Relaxed point defects in Ca3SnO (Pm-3m)

Each is one defect in a periodic cell, named by the atoms that it adds and removes. Nearby atoms may have rearranged, and its site needn't be the most stable one. Unless it was free, the lattice is the bulk crystal's, which may come from another functional.

Na in place of one Ca atom (Ca59NaO20Sn20, charge -1), relaxed in r2SCAN:
100
Lattice="4.8169 9.6338 9.6338 9.6338 -4.8169 9.6338 4.8169 9.6338 -9.6338" pbc="T T T"
Ca 7.161 12.046 -4.856
Ca 7.227 7.234 -4.815
Sn 4.821 9.603 -4.784
Ca 7.225 4.817 -2.41
Ca 4.816 7.222 -2.404
O 7.23 7.222 -2.401
Ca 9.643 7.225 -2.383
Ca 7.222 9.634 -2.418
O 7.218 12.042 -2.412
Ca 9.623 12.043 -2.435
Ca 2.344 2.411 0.038
Ca 7.227 2.409 0.002
Sn 4.815 4.818 -0.002
Sn 9.632 4.817 0
Ca 7.223 7.226 0.002
Ca 12.105 7.222 0.036
Sn 9.632 9.635 -0.006
Ca 7.232 12.038 -0.001
Ca 12.039 12.034 -0.003
Sn 9.632 14.437 -0.005
Ca 2.345 0.039 2.409
O 2.487 2.411 2.408
Ca 4.817 2.407 2.408
O 7.24 2.412 2.408
Ca 9.652 2.433 2.409
O 12.052 2.408 2.408
Ca 7.225 4.817 2.408
Ca 12.108 4.853 2.409
Ca 4.797 7.202 2.408
O 7.21 7.222 2.408
Ca 9.634 7.227 2.409
O 11.965 7.223 2.408
Na 14.443 7.225 2.408
Ca 7.22 9.627 2.408
Ca 12.102 9.595 2.408
O 7.229 12.037 2.408
Ca 9.648 12.016 2.408
O 12.051 12.04 2.408
Ca 7.234 14.447 2.409
Ca 12.042 14.451 2.408
Ca 9.635 16.845 2.408
O 12.033 16.862 2.408
Sn 4.817 -0.002 4.824
Sn 9.639 0.004 4.802
Ca 7.227 2.408 4.814
Ca 12.051 2.415 4.815
Sn 4.817 4.817 4.818
Sn 9.633 4.816 4.818
Ca 7.223 7.226 4.814
Ca 12.104 7.222 4.78
Sn 9.634 9.637 4.824
Sn 14.443 9.665 4.845
Ca 7.232 12.039 4.818
Ca 12.041 12.035 4.819
Sn 9.634 14.438 4.822
Sn 14.451 14.466 4.822
O 7.232 -2.407 7.228
Ca 9.633 -2.408 7.208
Ca 7.229 0 7.234
Ca 12.034 -0.001 7.234
O 7.22 2.413 7.218
Ca 9.634 2.413 7.221
O 12.042 2.409 7.226
Ca 7.225 4.817 7.226
Ca 12.049 4.819 7.217
Ca 4.816 7.222 7.22
O 7.23 7.222 7.218
Ca 9.644 7.225 7.2
O 12.049 7.226 7.222
Ca 14.451 7.227 7.243
Ca 7.221 9.634 7.234
Ca 12.046 9.634 7.217
Ca 16.851 9.633 7.216
O 7.218 12.042 7.229
O 12.038 12.046 7.233
Ca 14.452 12.047 7.23
O 16.859 12.043 7.225
Ca 16.866 14.452 7.234
Ca 9.623 12.043 7.251
Sn 9.629 0.031 9.605
Ca 12.032 2.403 9.636
Sn 9.632 4.832 9.63
Sn 14.447 4.815 9.646
Ca 7.225 7.234 9.631
Ca 12.035 7.23 9.632
Sn 4.821 9.603 9.603
Sn 9.633 9.63 9.628
Sn 14.455 9.637 9.65
Ca 16.868 12.049 9.635
Ca 11.976 -0.036 12.042
Ca 9.632 2.424 12.042
O 12.031 2.41 12.042
Ca 12.034 4.822 12.042
O 12.039 7.232 12.042
Ca 14.451 7.225 12.042
Ca 9.619 7.253 12.042
Ca 12.047 9.641 12.042
Ca 12.033 2.403 14.448
Sn 14.447 4.815 14.437
Ca 12.036 7.231 14.451

N in place of one O atom (Ca30NO9Sn10, charge +1), loosely relaxed in r2SCAN:
50
Lattice="9.6338 0 -4.8169 4.8169 0 9.6338 0 -9.6338 4.8169" pbc="T T T"
O 7.009 -2.394 -2.279
Ca 9.396 -2.415 -2.316
Ca 6.965 -0.005 -2.255
Sn 9.439 -9.623 0.101
Ca 7.109 -7.232 0.139
Sn 4.64 -4.806 0.107
Sn 9.438 -4.827 0.124
Ca 6.992 -2.374 0.13
Sn 4.517 -0.028 0.056
Ca 4.598 -7.223 2.448
Ca 2.187 -4.814 2.439
O 7.001 -7.22 2.523
Ca 6.984 -4.796 2.537
Ca 11.751 -4.658 2.525
O 2.164 -2.451 2.473
Ca 4.594 -2.405 2.483
O 6.994 -2.382 2.516
O 11.814 -2.376 2.514
Ca 9.38 -2.331 2.524
Ca 2.13 -0.165 2.454
Ca 11.874 -0.036 2.525
Ca 9.307 -7.231 2.589
Ca 2.137 -7.225 4.745
Sn 9.455 -9.629 4.895
Sn 4.516 -4.806 4.871
Sn 9.454 -4.814 4.91
Ca 2.167 -2.418 4.902
Ca 6.983 -2.415 4.902
Ca 11.815 -2.376 4.946
Sn 4.527 -0.019 4.903
Sn 9.448 -0.012 4.928
Ca 6.952 -7.229 4.982
Ca 11.819 -7.224 5.044
Ca 6.95 -9.539 7.321
Ca 4.274 -7.23 7.303
N 6.299 -7.211 7.281
Ca 6.977 -4.904 7.291
Ca 9.399 -2.457 7.317
Ca 4.605 -2.431 7.308
O 6.978 -2.438 7.289
Ca 7.021 -0.032 7.258
O 7.692 -7.23 7.356
Ca 9.724 -7.213 7.425
O 11.978 -7.219 7.358
Ca 11.88 -4.763 7.374
Ca 6.95 -7.218 9.646
Sn 4.531 -4.798 9.74
Ca 6.994 -2.464 9.672
Ca 4.637 -7.233 12.089
O 7.004 -7.235 12.077

Ag in place of one Ca atom (AgCa29O10Sn10, charge -1), relaxed in r2SCAN:
50
Lattice="9.6338 0 -4.8169 4.8169 0 9.6338 0 -9.6338 4.8169" pbc="T T T"
Ca 9.637 -2.454 -2.413
Sn 9.632 -4.811 -0.052
Ca 7.213 -2.413 -0.006
Sn 9.643 -0.076 0.044
Sn 4.823 -0.025 -0.004
Ca 7.344 -7.244 0.091
Ca 7.385 -9.57 2.411
O 7.04 -7.253 2.417
Ag 9.641 -6.239 2.396
Ca 2.438 -4.854 2.411
Ca 7.073 -4.843 2.407
Ca 9.639 -2.5 2.419
O 2.389 -2.433 2.41
O 7.212 -2.446 2.408
O 12.055 -2.45 2.407
Ca 4.781 -2.346 2.404
Ca 7.275 -0.034 2.381
Ca 12.037 -0.024 2.409
Ca 4.773 -7.308 2.467
Ca 11.929 -7.254 4.731
Ca 7.389 -7.24 4.738
Sn 4.821 -4.822 4.811
Ca 2.412 -2.401 4.815
Ca 7.217 -2.408 4.811
Ca 12.066 -2.402 4.821
Sn 4.821 -0.014 4.799
Sn 9.644 -0.029 4.819
Ca 2.255 -7.242 4.891
Sn 9.648 -4.8 4.87
Ca 2.246 -9.566 7.213
Ca 4.872 -7.31 7.164
O 7.276 -7.262 7.222
O 12.043 -7.251 7.219
O 2.595 -7.245 7.215
Ca 2.558 -4.853 7.23
Ca 7.239 -4.853 7.217
Ca 12.029 -4.859 7.224
Ca 4.827 -2.417 7.21
O 7.239 -2.439 7.211
Ca 9.659 -2.366 7.226
O 12.06 -2.439 7.224
Ca 7.2 -0.023 7.249
Ca 9.665 -7.258 7.303
Ca 7.231 -7.259 9.632
Sn 4.839 -4.843 9.646
Sn 9.623 -4.825 9.627
Ca 7.228 -2.42 9.631
Sn 4.809 -0.072 9.581
Ca 4.791 -7.267 11.97
O 7.188 -7.258 12.039

Ag in place of one Ca atom (AgCa29O10Sn10, charge -3), relaxed in r2SCAN:
50
Lattice="9.6338 0 -4.8169 4.8169 0 9.6338 0 -9.6338 4.8169" pbc="T T T"
O 7.253 -2.398 -2.407
Ca 9.641 -2.438 -2.446
Sn 9.619 -4.75 -0.113
Sn 4.809 -4.808 0.023
Ca 7.254 -2.419 -0.01
Sn 4.83 -0.027 0.012
Ca 7.414 -7.235 0.138
Sn 9.661 -0.103 0.116
Ca 7.432 -9.526 2.434
O 6.901 -7.25 2.43
Ag 9.621 -6.751 2.4
Ca 7.234 -4.891 2.425
Ca 11.996 -4.904 2.382
Ca 2.393 -4.833 2.432
O 12.036 -2.45 2.398
O 2.394 -2.411 2.392
Ca 4.802 -2.382 2.408
O 7.23 -2.435 2.415
Ca 9.634 -2.449 2.441
Ca 7.273 -0.022 2.38
Ca 12.053 -0.01 2.406
Ca 4.715 -7.283 2.507
Ca 7.496 -7.226 4.705
Ca 11.853 -7.233 4.664
Sn 4.813 -4.806 4.808
Ca 2.38 -2.404 4.814
Ca 7.238 -2.415 4.819
Ca 12.049 -2.409 4.815
Sn 4.822 -0.026 4.8
Sn 9.637 -0.001 4.844
Ca 2.148 -7.244 4.925
Sn 9.657 -4.731 4.911
Ca 4.931 -7.25 7.127
Ca 2.238 -9.529 7.211
O 2.746 -7.265 7.195
O 7.321 -7.246 7.226
O 12.044 -7.241 7.221
Ca 7.306 -4.824 7.198
Ca 12.025 -4.84 7.225
Ca 4.792 -2.495 7.204
O 7.23 -2.421 7.22
Ca 9.683 -2.308 7.246
Ca 7.151 -0.021 7.25
Ca 9.696 -7.246 7.337
Sn 4.803 -0.106 9.538
Ca 7.232 -7.239 9.629
Sn 4.833 -4.839 9.602
Ca 7.225 -2.41 9.624
Ca 4.762 -7.226 11.927
O 7.144 -7.242 12.034

Ag in place of one Ca atom (AgCa29O10Sn10, atomic moments summing to 0.5 μB), relaxed in r2SCAN:
50
Lattice="9.6338 0 -4.8169 4.8169 0 9.6338 0 -9.6338 4.8169" pbc="T T T"
Sn 9.631 -0.003 -4.809
Ca 9.638 -2.406 -2.426
Sn 9.633 -4.818 0.011
Ca 2.43 -2.414 0.007
Ca 7.205 -2.421 -0.006
Sn 4.821 -0.015 -0.009
Sn 9.64 -0.009 -0.011
Ca 7.275 -7.227 0.067
Ca 7.289 -9.574 2.41
Ca 4.755 -7.24 2.443
O 7.004 -7.229 2.407
Ca 7.244 -4.876 2.403
Ca 12.018 -4.874 2.399
Ca 2.42 -4.827 2.423
O 2.401 -2.421 2.416
Ca 4.818 -2.404 2.405
O 7.237 -2.404 2.394
Ca 9.638 -2.426 2.421
O 12.044 -2.403 2.404
Ca 7.224 -0.002 2.389
Ag 9.634 -7.099 2.46
Ca 7.299 -7.226 4.749
Ca 12.01 -7.232 4.745
Sn 4.823 -4.808 4.816
Sn 9.642 -4.832 4.792
Ca 2.437 -2.398 4.814
Ca 7.211 -2.409 4.801
Ca 12.051 -2.411 4.812
Sn 4.828 -0.005 4.829
Sn 9.633 -0.024 4.806
Ca 2.325 -7.234 4.882
Ca 2.363 -9.573 7.225
Ca 12.056 -9.617 7.224
O 2.636 -7.232 7.217
Ca 4.883 -7.228 7.184
O 7.273 -7.228 7.218
O 12.046 -7.23 7.223
Ca 7.252 -4.825 7.216
Ca 12.034 -4.843 7.223
Ca 4.813 -2.442 7.207
O 7.232 -2.416 7.22
Ca 9.65 -2.378 7.236
O 12.051 -2.424 7.219
Ca 7.206 -0.004 7.232
Ca 9.653 -7.243 7.258
Ca 7.232 -7.23 9.629
Sn 4.827 -4.802 9.641
Sn 9.63 -4.817 9.619
Ca 4.805 -7.218 12.003
O 7.184 -7.235 12.041

C in place of one O atom (CCa30O9Sn10, charge -1, atomic moments summing to 0.5 μB), loosely relaxed in r2SCAN:
50
Lattice="9.6338 0 -4.8169 4.8169 0 9.6338 0 -9.6338 4.8169" pbc="T T T"
Ca 9.642 -2.413 -2.413
Ca 7.224 -7.219 0
Sn 9.609 -4.794 -0.024
Ca 2.414 -2.42 0.003
Ca 7.227 -2.409 -0.01
Sn 4.815 -0.004 -0.01
Sn 9.615 -0.013 0.009
Ca 7.222 -9.629 2.404
Ca 4.805 -7.229 2.409
O 7.17 -7.223 2.407
Ca 9.615 -7.224 2.403
Ca 2.407 -4.832 2.407
Ca 7.225 -4.811 2.407
O 2.418 -2.466 2.412
Ca 4.823 -2.416 2.414
O 7.231 -2.406 2.405
Ca 9.638 -2.404 2.398
O 12.044 -2.347 2.401
Ca 2.416 -0.024 2.418
Ca 7.232 -0.001 2.404
Ca 2.394 -7.211 4.826
Ca 7.229 -7.225 4.815
Ca 12.064 -7.24 4.799
Sn 4.837 -4.81 4.797
Sn 9.641 -4.821 4.822
Ca 2.412 -2.409 4.815
Ca 7.228 -2.41 4.82
Ca 12.045 -2.398 4.81
Sn 4.842 -0.024 4.83
Sn 9.633 -0.006 4.816
Ca 12.048 -9.615 7.222
C 2.414 -7.224 7.221
Ca 4.846 -7.225 7.225
O 7.292 -7.223 7.222
Ca 9.657 -7.224 7.218
Ca 2.41 -4.789 7.209
Ca 7.231 -4.817 7.223
Ca 12.049 -4.811 7.219
Ca 4.819 -2.406 7.223
O 7.236 -2.412 7.23
Ca 9.639 -2.409 7.223
O 12.042 -2.4 7.215
Ca 7.223 -0.001 7.228
O 12.053 -7.212 7.263
Ca 7.234 -7.232 9.628
Sn 4.824 -4.804 9.639
Sn 9.636 -4.816 9.63
Sn 4.814 -0.016 9.629
Ca 4.823 -7.226 12.04
O 7.226 -7.235 11.998

C in place of one O atom (CCa60O19Sn20, charge -2), relaxed in r2SCAN:
100
Lattice="4.8169 9.6338 9.6338 9.6338 -4.8169 9.6338 4.8169 9.6338 -9.6338" pbc="T T T"
Ca 7.231 7.234 -4.824
Ca 7.222 12.042 -4.84
Ca 2.405 4.809 -2.397
Ca 7.222 4.826 -2.407
Ca 4.815 7.226 -2.407
O 7.234 7.235 -2.415
Ca 9.641 7.227 -2.409
Ca 7.227 9.642 -2.418
Ca 9.625 12.046 -2.417
O 7.224 12.043 -2.348
Ca 2.409 2.408 0.023
Ca 7.215 2.417 0.008
Sn 9.631 4.816 -0.002
Sn 4.849 4.853 -0.032
Ca 7.218 7.228 -0.006
Ca 12.05 7.217 0.008
Sn 9.63 9.631 0.004
Ca 7.223 12.042 0.007
Sn 9.637 14.443 0.004
Ca 2.411 0.022 2.408
C 2.407 2.407 2.409
Ca 4.793 2.41 2.408
O 7.287 2.415 2.408
Ca 9.647 2.413 2.41
O 12.05 2.404 2.409
Ca 2.404 4.793 2.409
Ca 7.212 4.814 2.41
Ca 12.051 4.82 2.41
Ca 4.801 7.218 2.409
O 7.215 7.231 2.408
Ca 9.619 7.22 2.409
O 11.978 7.219 2.409
Ca 14.472 7.225 2.41
Ca 7.212 9.631 2.409
Ca 12.048 9.619 2.41
O 7.225 12.042 2.409
Ca 9.636 12.031 2.409
O 12.037 12.033 2.409
Ca 12.045 14.436 2.408
Ca 7.237 14.454 2.409
O 12.046 16.795 2.409
Ca 9.647 16.865 2.408
Sn 9.631 0.002 4.817
Ca 7.215 2.419 4.81
Ca 12.046 2.406 4.824
Sn 9.632 4.816 4.823
Ca 7.219 7.227 4.824
Ca 12.05 7.217 4.81
Sn 9.629 9.629 4.815
Ca 7.225 12.043 4.811
Ca 12.04 12.035 4.824
Sn 9.64 14.447 4.815
Sn 14.447 14.447 4.817
Sn 4.858 -0.031 4.851
Sn 14.419 4.778 4.85
Sn 4.844 4.853 4.853
Sn 14.41 9.666 4.852
O 7.233 -2.418 7.233
Ca 9.64 -2.413 7.235
Ca 7.224 0 7.227
O 7.216 2.418 7.22
Ca 9.624 2.407 7.227
O 12.031 2.4 7.234
Ca 7.222 4.825 7.225
Ca 12.044 4.809 7.225
Ca 4.816 7.226 7.226
O 7.235 7.234 7.233
Ca 9.641 7.228 7.226
O 12.049 7.216 7.22
Ca 14.457 7.221 7.216
Ca 7.228 9.641 7.235
Ca 12.042 9.635 7.226
Ca 16.853 9.627 7.215
O 7.225 12.042 7.166
Ca 9.626 12.046 7.236
Ca 14.442 12.04 7.225
O 16.848 12.034 7.219
O 12.033 12.053 7.232
Ca 16.86 14.443 7.226
Sn 9.594 0.034 9.599
Ca 7.224 2.403 9.628
Ca 12.036 2.4 9.642
Sn 9.635 4.819 9.634
Sn 14.443 4.823 9.642
Ca 7.229 7.233 9.642
Ca 12.043 7.233 9.628
Sn 9.672 9.6 9.602
Sn 14.454 9.638 9.639
Ca 16.864 12.04 9.627
Sn 19.236 14.415 9.603
Ca 9.636 2.396 12.043
O 12.036 2.472 12.042
Ca 12.036 4.832 12.044
Ca 9.63 7.238 12.044
O 12.045 7.235 12.042
Ca 14.446 7.237 12.043
Ca 12.036 9.649 12.041
Ca 12.035 2.401 14.444
Sn 14.444 4.823 14.447
Ca 12.04 7.23 14.458

P in place of one O atom (Ca30O9PSn10, charge +1), loosely relaxed in r2SCAN:
50
Lattice="9.6338 0 -4.8169 4.8169 0 9.6338 0 -9.6338 4.8169" pbc="T T T"
Sn 9.457 0 -4.701
O 7.077 -2.419 -2.307
Ca 9.468 -2.348 -2.286
Ca 7.03 -0.023 -2.292
Sn 4.757 -0.333 0.047
Ca 7.08 -7.214 0.129
Sn 4.657 -4.771 0.132
Sn 9.419 -4.746 0.139
Ca 2.212 -2.423 0.108
Ca 7.124 -2.448 0.121
Ca 2.349 -0.005 2.422
Ca 4.646 -7.177 2.495
Ca 2.192 -4.769 2.511
Ca 11.86 -4.747 2.523
O 2.241 -2.37 2.514
Ca 4.665 -2.439 2.545
O 11.871 -2.414 2.542
Ca 7.057 -0.031 2.54
Ca 9.347 -7.256 2.607
O 7.044 -7.227 2.552
Ca 7.079 -4.804 2.552
O 7.081 -2.419 2.57
Ca 9.46 -2.392 2.56
Ca 11.867 -0.024 2.575
Ca 1.798 -7.125 4.805
Sn 9.476 -4.811 4.935
Sn 4.645 -4.691 4.925
Ca 2.194 -2.359 4.929
Sn 9.48 -9.631 4.958
Ca 7.113 -7.242 5.027
Ca 11.746 -7.237 5.048
Ca 7.093 -2.407 4.953
Ca 11.89 -2.407 4.954
Sn 4.644 -0.059 4.958
P 4.355 -7.433 5.241
O 7.053 -2.422 7.345
Ca 9.48 -2.439 7.289
O 7.112 -7.212 7.449
Ca 9.463 -7.221 7.419
O 11.856 -7.23 7.368
Ca 7.097 -4.8 7.365
Ca 11.893 -4.794 7.363
Ca 4.655 -2.406 7.379
Ca 7.082 -0.018 7.371
Ca 4.787 -7.137 7.795
Sn 9.469 -9.632 9.77
Ca 7.174 -7.223 9.817
Sn 4.643 -4.757 9.814
Ca 4.602 -7.245 12.031
O 6.986 -7.203 12.13

Si in place of one O atom (Ca30O9SiSn10, charge -2), relaxed in r2SCAN:
50
Lattice="9.6338 0 -4.8169 4.8169 0 9.6338 0 -9.6338 4.8169" pbc="T T T"
Ca 9.627 -2.436 -2.413
Ca 7.199 -0.02 -2.405
Ca 7.209 -7.219 0.012
Sn 4.826 -4.809 -0.006
Sn 9.592 -4.783 -0.031
Ca 7.232 -2.403 -0.012
Sn 4.845 -0.046 -0.035
Sn 9.605 -0.027 0.023
Ca 4.808 -7.229 2.387
O 7.118 -7.224 2.415
Ca 9.457 -7.229 2.398
Ca 2.41 -4.82 2.375
Ca 7.207 -4.793 2.413
Ca 12.036 -4.634 2.408
O 2.43 -2.511 2.415
Ca 4.841 -2.433 2.411
O 7.229 -2.408 2.405
Ca 9.618 -2.382 2.399
O 12.029 -2.305 2.396
Ca 2.419 -0.181 2.403
Ca 7.25 -0.023 2.397
Ca 2.408 -7.23 4.634
Ca 7.229 -7.225 4.815
Sn 4.852 -4.789 4.789
Sn 9.611 -4.773 4.847
Ca 2.412 -2.408 4.814
Ca 7.226 -2.414 4.822
Ca 12.045 -2.384 4.817
Sn 4.864 -0.034 4.843
Sn 9.631 -0.007 4.817
Sn 14.424 -0.03 4.79
Ca 12.051 -7.221 4.994
Si 2.412 -7.224 7.222
Ca 5.001 -7.221 7.231
O 7.34 -7.227 7.214
Ca 9.651 -7.222 7.241
Ca 7.258 -4.796 7.216
Ca 12.046 -4.789 7.248
Ca 4.831 -2.382 7.222
O 7.234 -2.413 7.24
Ca 9.638 -2.408 7.223
O 12.041 -2.404 7.202
Ca 7.227 -0.028 7.197
Ca 12.049 -9.63 7.253
O 12.053 -7.21 7.332
Ca 7.252 -7.231 9.616
Ca 7.229 -2.434 9.627
Sn 4.851 -4.787 9.656
O 7.224 -7.241 11.929
Ca 4.821 -7.225 12.04

Si in place of one O atom (Ca30O9SiSn10, charge +2), loosely relaxed in r2SCAN:
50
Lattice="9.6338 0 -4.8169 4.8169 0 9.6338 0 -9.6338 4.8169" pbc="T T T"
O 7.051 -2.395 -2.279
Ca 9.453 -2.343 -2.31
Ca 7.013 -0.013 -2.318
Ca 7.052 -7.219 0.117
Sn 9.43 -4.768 0.116
Sn 4.678 -4.741 0.118
Ca 7.117 -2.38 0.133
Sn 4.681 -0.046 0.092
Ca 11.995 -4.812 2.413
Ca 2.321 -0.014 2.411
Ca 2.198 -4.756 2.498
Ca 7.051 -4.804 2.513
Ca 9.496 -2.473 2.539
O 11.882 -2.46 2.515
Ca 4.663 -2.407 2.507
O 7.086 -2.417 2.547
O 2.239 -2.349 2.489
Ca 4.628 -7.2 2.609
O 7.012 -7.221 2.562
Ca 9.276 -7.226 2.607
Ca 7.156 -0.043 2.588
Ca 11.857 -0.043 2.581
Ca 1.623 -7.222 4.649
Sn 4.654 -4.706 4.84
Sn 9.491 -9.593 4.91
Sn 9.489 -4.853 4.913
Ca 11.871 -2.458 4.936
Ca 7.118 -2.436 4.943
Ca 2.194 -2.348 4.912
Sn 9.506 -0.032 4.947
Sn 14.232 -0.024 4.935
Sn 4.634 -0.146 4.985
Ca 7.05 -7.263 5.055
Ca 11.726 -7.211 5.069
Si 4.133 -7.164 5.609
O 11.871 -7.231 7.342
Ca 7.054 -4.822 7.343
O 7.073 -2.428 7.334
Ca 9.477 -2.431 7.319
Ca 7.067 -0.039 7.294
Ca 9.499 -7.211 7.386
Ca 11.896 -4.779 7.395
Ca 4.653 -2.396 7.366
O 7.203 -7.244 7.502
Ca 4.993 -7.306 8.093
Ca 7.033 -2.418 9.723
Ca 7.386 -7.189 9.844
Sn 4.64 -4.765 9.777
Ca 4.589 -7.245 11.936
O 6.99 -7.221 12.085

Si in place of one O atom (Ca30O9SiSn10, charge +4), loosely relaxed in r2SCAN:
50
Lattice="9.6338 0 -4.8169 4.8169 0 9.6338 0 -9.6338 4.8169" pbc="T T T"
Sn 9.505 -0.001 -4.693
Ca 7.053 -0.034 -2.36
O 7.053 -2.393 -2.289
Ca 9.475 -2.344 -2.281
Sn 4.655 -0.062 0.008
Ca 7.076 -7.213 0.123
Sn 4.636 -4.807 0.102
Sn 9.507 -4.802 0.127
Ca 7.109 -2.398 0.101
Ca 9.404 -7.247 2.397
O 2.253 -7.225 2.544
Ca 4.725 -7.198 2.546
O 7.1 -7.22 2.478
Ca 2.191 -4.779 2.547
Ca 7.118 -4.777 2.471
Ca 11.927 -4.732 2.506
Ca 4.652 -2.478 2.499
O 2.269 -2.394 2.53
O 7.042 -2.384 2.502
Ca 9.461 -2.359 2.541
O 11.881 -2.416 2.546
Ca 2.338 -0.081 2.479
Ca 11.894 -0.03 2.59
Ca 2.095 -7.222 4.816
Ca 7.427 -7.236 4.769
Sn 4.655 -4.776 4.845
Sn 9.492 -9.619 4.942
Sn 9.485 -4.817 4.937
Ca 7.089 -2.386 4.917
Ca 11.871 -2.425 4.95
Ca 2.198 -2.373 4.95
Sn 4.649 -0.173 5.032
Ca 11.583 -7.222 5.141
Si 4.812 -7.244 5.726
O 6.275 -7.238 6.832
Ca 6.915 -9.632 7.274
Ca 6.92 -4.825 7.26
O 7.051 -2.454 7.331
Ca 9.456 -2.48 7.298
Ca 7.055 -0.042 7.341
O 11.851 -7.222 7.401
Ca 11.916 -4.77 7.394
Ca 4.659 -2.38 7.394
Ca 9.56 -7.211 7.488
Ca 4.558 -7.241 8.351
Sn 9.432 -9.604 9.736
Ca 7.042 -2.466 9.731
Sn 4.644 -4.695 9.872
Ca 7.221 -7.21 9.961
Ca 4.614 -7.238 12.156

Si in place of one O atom (Ca30O9SiSn10, charge +1, atomic moments summing to 0.4 μB), loosely relaxed in r2SCAN:
50
Lattice="9.6338 0 -4.8169 4.8169 0 9.6338 0 -9.6338 4.8169" pbc="T T T"
Ca 9.622 -2.432 -2.417
Ca 7.2 -0.013 -2.409
Sn 9.614 -4.787 -0.032
Ca 7.228 -2.401 -0.021
Sn 0.033 -0.005 0.005
Sn 4.824 -0.007 -0.029
Ca 4.818 -7.229 2.361
O 7.127 -7.216 2.401
Ca 9.407 -7.194 2.384
Ca 2.41 -4.828 2.35
Ca 7.203 -4.785 2.396
Ca 12.011 -4.584 2.401
O 2.416 -2.517 2.391
Ca 4.846 -2.448 2.399
O 7.234 -2.408 2.394
Ca 9.622 -2.368 2.394
O 12.05 -2.304 2.401
Ca 2.447 -0.236 2.396
Ca 7.264 -0.032 2.397
Ca 2.425 -7.228 4.569
Sn 9.638 -9.629 4.8
Ca 7.236 -7.224 4.804
Sn 4.819 -4.825 4.808
Sn 9.635 -4.802 4.824
Ca 2.415 -2.404 4.804
Ca 7.236 -2.414 4.808
Ca 12.038 -2.372 4.828
Sn 4.852 -0.028 4.819
Sn 9.644 -0.008 4.809
Ca 12.039 -7.221 5.036
Ca 5.065 -7.252 7.232
Si 2.414 -7.223 7.217
O 7.343 -7.235 7.208
Ca 9.652 -7.221 7.245
Ca 7.266 -4.806 7.201
Ca 4.843 -2.382 7.206
O 7.245 -2.425 7.21
Ca 9.642 -2.409 7.214
O 12.038 -2.393 7.212
Ca 7.247 -0.035 7.163
Ca 12.054 -9.626 7.255
O 12.064 -7.211 7.316
Ca 12.033 -4.784 7.258
Ca 7.265 -7.237 9.613
Ca 12.015 -7.211 9.628
Sn 4.796 -4.804 9.599
Sn 9.64 -4.807 9.621
Ca 7.241 -2.449 9.595
O 7.224 -7.243 11.925
Ca 4.826 -7.223 12.027

Si in place of one O atom (Ca30O9SiSn10, charge +3, atomic moments summing to 0.4 μB), loosely relaxed in r2SCAN:
50
Lattice="9.6338 0 -4.8169 4.8169 0 9.6338 0 -9.6338 4.8169" pbc="T T T"
O 7.258 -2.429 -2.362
Ca 9.646 -2.397 -2.415
Ca 7.118 -0.043 -2.353
Sn 4.857 -4.802 -0.021
Ca 7.195 -2.39 0.037
Sn 9.615 -0.069 0.024
Sn 4.816 -0.023 -0.011
Sn 9.827 -5.015 0.205
Ca 4.82 -7.222 2.258
O 7.083 -7.248 2.426
Ca 2.432 -4.816 2.35
Ca 7.213 -4.822 2.425
O 2.407 -2.476 2.426
Ca 4.83 -2.437 2.411
O 7.234 -2.438 2.414
Ca 9.642 -2.361 2.448
Ca 2.44 -0.175 2.421
Ca 7.24 -0.026 2.415
O 12.087 -2.245 2.457
Ca 9.295 -7.381 2.601
Ca 12.169 -4.473 2.563
Ca 2.585 -7.353 4.459
Sn 0.054 -9.598 4.848
Sn 4.813 -4.801 4.826
Sn 9.643 -4.834 4.834
Ca 2.441 -2.396 4.839
Ca 7.24 -2.423 4.797
Sn 9.651 -0.014 4.804
Ca 7.105 -7.232 4.853
Ca 12.046 -2.297 4.883
Ca 12.03 -7.212 4.988
Si 2.191 -7.044 7.008
Ca 7.289 -0.041 7.087
Ca 12.02 -9.588 7.239
O 7.261 -7.22 7.213
Ca 9.617 -7.216 7.248
Ca 7.225 -4.788 7.219
Ca 12.024 -4.808 7.237
O 7.245 -2.407 7.203
Ca 9.637 -2.434 7.232
Ca 4.87 -2.293 7.226
Ca 4.959 -7.226 7.266
O 12.064 -7.191 7.287
Sn 4.812 -9.611 9.62
Ca 7.246 -7.218 9.586
Ca 12.041 -7.24 9.633
Ca 7.266 -2.412 9.613
Sn 4.831 -4.757 9.677
O 7.235 -7.243 11.874
Ca 4.841 -7.247 12.012
